Relaxed structures from a DFT study of a vacancy of O next to a vacancy of Sn in SnO2 (P42/mnm)

They can include metastable forms, forms that only their symmetry keeps from distorting, and reference structures, such as a clean host or a free molecule. Many lattices were held, and may come from another functional. Learned potentials proposed many of the starting structures, and made any amorphous part.

A supercell with the defect (79 O and 39 Sn atoms, charge -1, net moment 1 μB), relaxed in HSE06:
118
Lattice="9.5191 -4.7596 -6.4013 -4.7596 -9.5191 6.4013 -9.5191 4.7596 -6.4013" pbc="T T T"
O 1.155 -0.849 -11.043
O 1.49 -3.352 -9.624
O -1.433 -1.468 -9.607
O -3.365 1.509 -9.569
O -3.809 -5.631 -8.014
O -0.897 -3.822 -8.017
O 3.859 -3.819 -8.016
Sn -2.36 -2.38 -8.019
Sn 2.354 -2.368 -8.035
O -3.824 -0.919 -8.006
O 0.9 -0.902 -8.049
O -5.703 0.914 -7.992
O 6.237 -3.298 -6.45
O -3.304 -7.968 -6.425
O -1.413 -6.169 -6.4
O 3.302 -6.225 -6.407
Sn -4.737 -4.76 -6.408
Sn 0.007 -4.756 -6.409
Sn 4.782 -4.783 -6.416
O -3.294 -3.285 -6.406
O 1.484 -3.328 -6.438
O -6.212 -1.456 -6.4
O -1.455 -1.451 -6.405
Sn -4.742 -0.009 -6.413
O -8.056 1.439 -6.399
O -3.283 1.448 -6.368
Sn -2.444 -7.155 -4.856
O 0.988 -0.985 -4.924
O -0.921 -8.589 -4.829
O 3.8 -8.629 -4.772
Sn -7.103 -7.165 -4.785
Sn 2.381 -7.139 -4.802
Sn 7.167 -7.101 -4.841
O 0.947 -5.674 -4.81
O 5.665 -5.67 -4.79
O -3.849 -5.632 -4.784
O 3.866 -3.853 -4.833
O -5.685 -3.825 -4.819
O -0.893 -3.8 -4.799
Sn -7.144 -2.386 -4.806
Sn -2.369 -2.375 -4.791
Sn 2.429 -2.435 -4.836
O -8.599 -0.941 -4.809
O -3.823 -0.924 -4.798
O -5.625 0.898 -4.784
Sn -7.086 2.296 -4.829
O -5.748 -8.544 -4.709
Sn 0.186 -0.185 -3.286
O -1.468 -10.967 -3.23
Sn -0.052 -9.459 -3.231
Sn 4.784 -9.495 -3.189
Sn -4.847 -9.427 -3.248
O -3.3 -8.053 -3.197
O 1.442 -8.046 -3.2
O 6.223 -8.034 -3.223
O -1.466 -6.227 -3.241
O 3.305 -6.217 -3.2
O -6.259 -6.147 -3.172
Sn -9.499 -4.791 -3.205
Sn 0.003 -4.783 -3.216
Sn -4.768 -4.727 -3.194
Sn 4.757 -4.748 -3.194
O -8.063 -3.316 -3.211
O -3.285 -3.276 -3.178
O 1.487 -3.343 -3.24
O -10.995 -1.486 -3.183
O -6.218 -1.472 -3.203
O -1.463 -1.397 -3.188
Sn -9.529 -0.025 -3.206
Sn -4.745 -0.039 -3.183
O -3.218 1.407 -3.127
O 0.954 -0.946 -1.7
Sn 2.225 -11.734 -1.573
O 0.84 -10.354 -1.616
O -5.708 -8.568 -1.575
O -0.953 -8.567 -1.604
O 3.817 -8.598 -1.599
Sn -7.148 -7.122 -1.587
Sn -2.398 -7.109 -1.62
Sn 2.376 -7.129 -1.6
O -8.585 -5.68 -1.581
O -3.863 -5.682 -1.604
O 0.917 -5.693 -1.597
O -10.419 -3.865 -1.617
O -0.916 -3.877 -1.624
O -5.703 -3.837 -1.592
Sn -11.908 -2.416 -1.559
Sn -7.154 -2.391 -1.6
Sn -2.331 -2.375 -1.55
Sn 2.344 -2.349 -1.618
O -3.85 -0.951 -1.602
O -8.59 -0.932 -1.615
O -1.446 -10.984 -0.037
O 3.301 -10.978 -0.044
Sn -4.757 -9.516 -0.043
Sn -0.058 -9.47 0.016
O -3.308 -8.053 -0.003
O 1.439 -8.057 -0.005
O -10.927 -6.28 -0.003
O -6.212 -6.231 0.036
O -1.472 -6.219 0.006
Sn -9.526 -4.779 0.004
Sn -4.775 -4.76 0.01
Sn -0.014 -4.756 -0.001
O -8.062 -3.316 0.008
O -3.347 -3.348 0.011
O -1.485 -1.512 -0.001
O 0.933 -10.443 1.561
O -5.629 -8.65 1.642
O -0.954 -8.598 1.624
Sn -7.099 -7.176 1.633
Sn -2.409 -7.131 1.613
O -8.579 -5.703 1.64
O -3.869 -5.698 1.618
O -0.926 -3.869 1.612
O -1.416 -11.014 3.157
O -3.368 -8.053 3.21
O -6.172 -6.288 3.276
